Relaxed point defects in MoNi2Rh (Pmm2)

Each is one defect in a periodic cell, named by the atoms that it adds and removes. Nearby atoms may have rearranged, and its site needn't be the most stable one. Unless it was free, the lattice is the bulk crystal's, which may come from another functional.

One interstitial C atom (CMo16Ni32Rh16), relaxed in r2SCAN with the lattice free:
65
Lattice="-8.4211 -5.2447 -0.0173 -8.4471 5.2863 0.0112 -0.0163 5.2409 -9.0875" pbc="T T T"
Ni -4.257 2.626 -9.093
Ni -8.396 7.957 -9.081
C -9.478 6.61 -8.297
Mo -6.343 2.649 -7.684
Mo -10.551 2.669 -7.699
Mo -6.296 7.93 -7.658
Ni -10.615 5.244 -7.628
Ni -14.782 5.299 -7.633
Ni -6.345 5.284 -7.626
Ni -2.126 5.301 -7.624
Mo -10.67 8.058 -7.631
Ni -8.42 -1.231 -6.897
Ni -8.441 1.321 -6.919
Ni -8.433 3.932 -6.91
Ni -12.661 3.996 -6.907
Ni -4.295 4.026 -6.872
Ni -12.694 6.604 -6.9
Ni -4.232 6.589 -6.901
Ni -8.372 6.634 -6.793
Rh -6.341 1.346 -5.389
Rh -10.546 1.364 -5.395
Rh -14.769 3.988 -5.382
Rh -10.555 3.983 -5.382
Rh -6.363 3.967 -5.365
Rh -2.126 3.969 -5.38
Rh -6.305 6.613 -5.355
Rh -10.57 6.63 -5.348
Ni -8.426 -2.604 -4.588
Mo -12.651 0.04 -4.556
Mo -8.438 0.031 -4.559
Mo -4.223 0.024 -4.568
Ni -12.655 2.68 -4.579
Ni -8.451 2.657 -4.568
Ni -4.242 2.66 -4.573
Mo -8.457 5.289 -4.55
Ni -10.553 0.034 -3.1
Ni -6.325 0.022 -3.093
Mo -2.125 2.639 -3.137
Mo -14.771 2.672 -3.145
Mo -10.555 2.658 -3.134
Mo -6.343 2.65 -3.133
Ni -10.559 5.298 -3.087
Ni -6.348 5.283 -3.076
Ni -8.435 -1.298 -2.393
Ni -12.69 1.341 -2.391
Ni -8.434 1.316 -2.387
Ni -4.222 1.319 -2.383
Ni -12.657 4.008 -2.393
Ni -8.456 3.985 -2.366
Ni -4.238 3.976 -2.374
Ni -8.458 6.591 -2.367
Rh -10.559 -1.308 -0.886
Rh -6.268 -1.32 -0.884
Rh -10.611 1.345 -0.906
Rh -6.346 3.96 -0.851
Rh -6.311 1.339 -0.843
Rh -2.12 1.331 -0.846
Rh -14.774 1.356 -0.85
Rh -10.582 3.991 -0.85
Mo -8.383 -0.099 -0.069
Ni -12.646 -2.588 -0.029
Ni -8.426 -2.631 -0.038
Mo -12.693 0.024 -0.027
Mo -4.222 0.025 -0.003
Mo -8.461 5.284 -0.003

One interstitial N atom (Mo16NNi32Rh16), relaxed in r2SCAN with the lattice free:
65
Lattice="-8.4203 -5.2492 0.0173 -8.44 5.2806 -0.0055 0.0162 -5.2452 -9.0923" pbc="T T T"
Mo -12.628 -5.225 -9.077
Mo -8.416 -5.229 -9.077
Mo -4.192 -5.232 -9.082
Mo -10.514 -7.851 -7.654
Mo -6.301 -7.868 -7.663
Mo -10.518 -2.589 -7.672
Mo -6.304 -2.599 -7.666
Ni -14.741 -5.219 -7.607
Ni -10.511 -5.224 -7.624
Ni -6.303 -5.232 -7.612
Ni -2.09 -5.241 -7.622
Ni -8.411 -9.2 -6.91
Ni -12.636 -6.514 -6.908
Ni -8.383 -6.531 -6.912
Ni -4.192 -6.539 -6.902
Ni -12.631 -3.902 -6.901
Ni -8.405 -3.923 -6.908
Ni -4.194 -3.933 -6.902
Ni -8.421 -1.269 -6.914
Rh -6.298 -6.552 -5.369
Rh -10.451 -6.544 -5.443
Rh -14.782 -3.882 -5.39
Rh -10.506 -3.888 -5.404
Rh -6.299 -3.909 -5.384
Rh -2.066 -3.938 -5.387
Rh -10.525 -1.283 -5.376
Rh -6.331 -1.288 -5.371
Mo -12.667 -5.107 -4.586
Mo -8.374 -5.218 -4.547
Mo -4.189 -5.237 -4.542
Ni -4.262 -2.672 -4.535
Ni -12.639 -2.578 -4.549
Ni -8.422 -2.605 -4.541
Mo -8.422 0.028 -4.534
Ni -8.41 2.662 -4.523
N -3.203 -1.309 -3.728
Ni -6.308 -5.252 -3.064
Ni -10.468 -5.189 -3.06
Mo -2.023 -2.744 -3.084
Mo -14.74 -2.604 -3.109
Mo -10.531 -2.617 -3.124
Mo -6.376 -2.638 -3.102
Ni -10.535 0.003 -3.07
Ni -6.315 0.011 -3.073
Ni -8.402 -6.559 -2.33
Ni -8.427 -3.95 -2.336
Ni -12.653 -3.882 -2.334
Ni -12.643 -1.275 -2.347
Ni -8.432 -1.29 -2.344
Ni -12.666 1.274 -2.324
Ni -8.377 1.279 -2.323
Ni -4.301 -1.332 -2.224
Rh -10.53 -3.929 -0.808
Rh -6.322 -3.935 -0.811
Rh -14.743 -1.298 -0.813
Rh -10.54 -1.308 -0.824
Rh -6.357 -1.317 -0.796
Rh -2.096 -1.326 -0.788
Rh -10.535 1.334 -0.833
Rh -6.303 1.33 -0.81
Ni -12.633 -2.608 0.005
Ni -8.432 -2.625 -0.005
Ni -4.216 -2.632 -0.001
Ni -8.418 2.636 -0.012
Mo -8.437 5.271 -0.005

One interstitial B atom (BMo16Ni32Rh16), relaxed in r2SCAN with the lattice free:
65
Lattice="-8.4481 -5.2678 0.0519 -8.4482 5.2678 0.0519 0.0559 5.2678 -9.0724" pbc="T T T"
Ni -8.407 2.649 -9.018
Ni -4.178 2.654 -8.999
Mo -12.687 5.269 -8.976
Mo -4.165 5.269 -9.019
Ni -8.407 7.889 -9.018
Ni -12.626 2.617 -8.947
Mo -10.508 2.639 -7.582
Mo -6.284 2.656 -7.599
Ni -10.501 5.269 -7.554
Ni -2.057 5.269 -7.579
Mo -10.508 7.899 -7.582
Mo -6.284 7.882 -7.599
Ni -14.771 5.269 -7.507
Ni -6.273 5.269 -7.542
Ni -8.402 1.323 -6.846
Ni -12.619 3.962 -6.81
Ni -8.389 3.973 -6.834
Ni -4.171 3.981 -6.823
Ni -12.619 6.576 -6.81
Ni -8.389 6.565 -6.834
Ni -4.171 6.557 -6.823
Ni -8.402 9.215 -6.846
Rh -2.062 3.947 -5.354
Rh -10.51 1.324 -5.302
Rh -6.268 1.334 -5.339
Rh -14.716 3.937 -5.287
Rh -10.51 3.954 -5.305
Rh -6.268 3.959 -5.296
Rh -10.51 6.584 -5.305
Rh -6.268 6.58 -5.296
Mo -8.322 0.001 -4.569
Ni -8.422 2.64 -4.532
Ni -4.187 2.617 -4.508
Ni -12.635 2.654 -4.456
Mo -12.618 5.269 -4.466
Mo -8.384 5.269 -4.474
Ni -8.422 7.899 -4.532
Mo -12.582 0.001 -4.335
Ni -10.261 0.001 -3.108
Mo -6.369 2.614 -3.091
Mo -2.082 2.611 -3.121
Mo -10.53 2.659 -3.069
Ni -6.325 0.001 -3.039
Mo -14.817 2.656 -3.039
Ni -10.51 5.269 -3.011
Ni -6.259 5.269 -2.988
Ni -8.403 -1.326 -2.298
Ni -4.22 -1.226 -2.331
Ni -4.22 1.229 -2.331
Ni -8.403 1.329 -2.298
Ni -8.445 3.964 -2.299
Ni -8.445 6.574 -2.299
Ni -12.767 1.633 -2.171
Ni -4.319 3.637 -2.223
B -11.814 0.001 -2.009
Rh -10.556 -1.317 -0.781
Rh -6.321 -1.325 -0.788
Rh -10.556 1.32 -0.781
Rh -6.321 1.328 -0.788
Rh -2.128 1.333 -0.821
Rh -10.576 3.938 -0.769
Rh -14.839 1.331 -0.691
Rh -6.39 3.94 -0.743
Mo -0.042 0.001 0.001
Mo -8.422 0.001 0.051

One interstitial He atom (HeMo16Ni32Rh16), relaxed in r2SCAN with the lattice free:
65
Lattice="-8.4033 -5.2636 0.0002 -8.4035 5.2639 -0.0006 -0.0003 5.2644 -9.1175" pbc="T T T"
Mo -12.598 5.219 -9.065
Mo -8.396 5.245 -9.095
Mo -4.194 5.27 -9.065
Ni -4.194 7.876 -9.1
Mo -8.396 10.508 -9.095
Ni -4.194 2.613 -8.87
Mo -10.493 2.612 -7.677
Mo -6.315 2.612 -7.659
Mo -10.477 7.875 -7.659
Mo -6.299 7.876 -7.677
Ni -14.706 5.244 -7.624
Ni -10.489 5.244 -7.623
Ni -6.303 5.244 -7.624
Ni -2.086 5.244 -7.623
Ni -8.408 1.279 -6.908
Ni -12.598 3.932 -6.899
Ni -8.408 3.946 -6.908
Ni -4.195 3.972 -6.87
Ni -12.598 6.516 -6.871
Ni -8.384 6.543 -6.908
Ni -4.195 6.557 -6.899
Ni -8.384 9.21 -6.908
Rh -10.509 1.302 -5.375
Rh -6.312 1.304 -5.378
Rh -14.687 3.922 -5.375
Rh -10.509 3.922 -5.375
Rh -6.312 3.919 -5.379
Rh -2.077 3.919 -5.379
Rh -10.48 6.568 -5.379
Rh -6.283 6.565 -5.375
Mo -4.195 0.011 -4.566
Ni -4.194 2.612 -4.566
Mo -4.195 5.213 -4.565
Mo -8.396 -0.02 -4.546
Ni -12.598 2.612 -4.489
Ni -8.404 2.612 -4.543
Mo -8.396 5.244 -4.546
Ni -8.388 7.876 -4.543
Ni -10.472 -0.038 -3.076
Ni -6.321 -0.001 -3.075
Mo -14.757 2.612 -3.131
Mo -10.439 2.612 -3.131
Mo -6.3 2.612 -3.12
Mo -2.088 2.612 -3.12
Ni -6.321 5.226 -3.076
Ni -10.472 5.262 -3.076
Ni -4.195 -1.077 -2.405
Ni -12.598 1.037 -2.404
Ni -4.194 1.341 -2.355
Ni -4.194 3.884 -2.353
Ni -8.404 -1.32 -2.341
Ni -8.389 1.281 -2.341
Ni -8.389 3.943 -2.341
Ni -8.404 6.545 -2.342
He -12.597 2.612 -1.67
Rh -10.501 -1.341 -0.812
Rh -6.295 -1.335 -0.822
Rh -14.699 1.295 -0.823
Rh -10.497 1.295 -0.823
Rh -6.29 1.3 -0.812
Rh -2.098 1.3 -0.812
Rh -10.497 3.928 -0.823
Rh -6.291 3.922 -0.812
Ni -8.387 -2.652 0
Ni -8.405 2.612 0

One interstitial O atom (Mo16Ni32ORh16, net moment 1 μB), relaxed in r2SCAN with the lattice free:
65
Lattice="-8.382 -5.2825 0 -8.382 5.2826 0 0 5.2825 -9.1309" pbc="T T T"
Mo -8.385 0.024 -9.095
Mo -12.576 5.284 -9.127
Mo -8.385 5.261 -9.095
Mo -4.194 5.284 -9.127
Ni -8.385 7.925 -9.065
Mo -10.476 2.643 -7.693
Mo -6.294 2.643 -7.693
Mo -10.481 7.925 -7.7
Mo -6.289 7.925 -7.7
Ni -14.667 5.28 -7.643
Ni -10.485 5.288 -7.643
Ni -6.285 5.288 -7.643
Ni -2.103 5.28 -7.643
Ni -8.385 1.283 -6.962
Ni -8.385 4.002 -6.962
Ni -12.575 3.979 -6.949
Ni -4.195 3.979 -6.949
Ni -12.577 6.589 -6.949
Ni -8.385 6.594 -6.92
Ni -4.193 6.589 -6.949
Ni -8.385 9.256 -6.92
Rh -10.501 1.308 -5.407
Rh -6.269 1.308 -5.407
Rh -14.654 3.948 -5.403
Rh -2.116 3.948 -5.403
Rh -10.501 3.978 -5.407
Rh -6.269 3.978 -5.407
Rh -10.498 6.62 -5.403
Rh -6.272 6.62 -5.403
Ni -8.385 2.643 -4.964
Mo -8.385 -0.059 -4.581
Mo -12.576 0.001 -4.562
Mo -4.194 0.001 -4.562
Ni -12.553 2.643 -4.555
Ni -4.217 2.643 -4.555
Mo -8.385 5.344 -4.581
Ni -8.385 7.925 -4.59
Ni -10.499 -0.027 -3.098
Ni -6.271 -0.027 -3.098
Mo -14.658 2.643 -3.139
Mo -10.47 2.643 -3.128
O -8.385 2.643 -3.083
Mo -6.3 2.643 -3.128
Mo -2.112 2.643 -3.139
Ni -10.499 5.312 -3.098
Ni -6.271 5.312 -3.098
Ni -8.385 -3.889 -2.363
Ni -8.385 -1.391 -2.363
Ni -12.558 1.321 -2.367
Ni -4.212 1.321 -2.367
Ni -12.558 3.965 -2.367
Ni -4.212 3.965 -2.367
Ni -8.385 0.973 -2.245
Ni -8.385 4.312 -2.245
Rh -10.486 -1.324 -0.828
Rh -6.284 -1.324 -0.828
Rh -14.666 1.327 -0.828
Rh -10.49 1.332 -0.816
Rh -6.28 1.332 -0.816
Rh -2.104 1.327 -0.828
Rh -10.49 3.953 -0.816
Rh -6.28 3.953 -0.816
Ni -8.385 -2.64 -0.016
Ni -4.201 -2.64 -0.01
Ni -4.187 2.643 -0.01
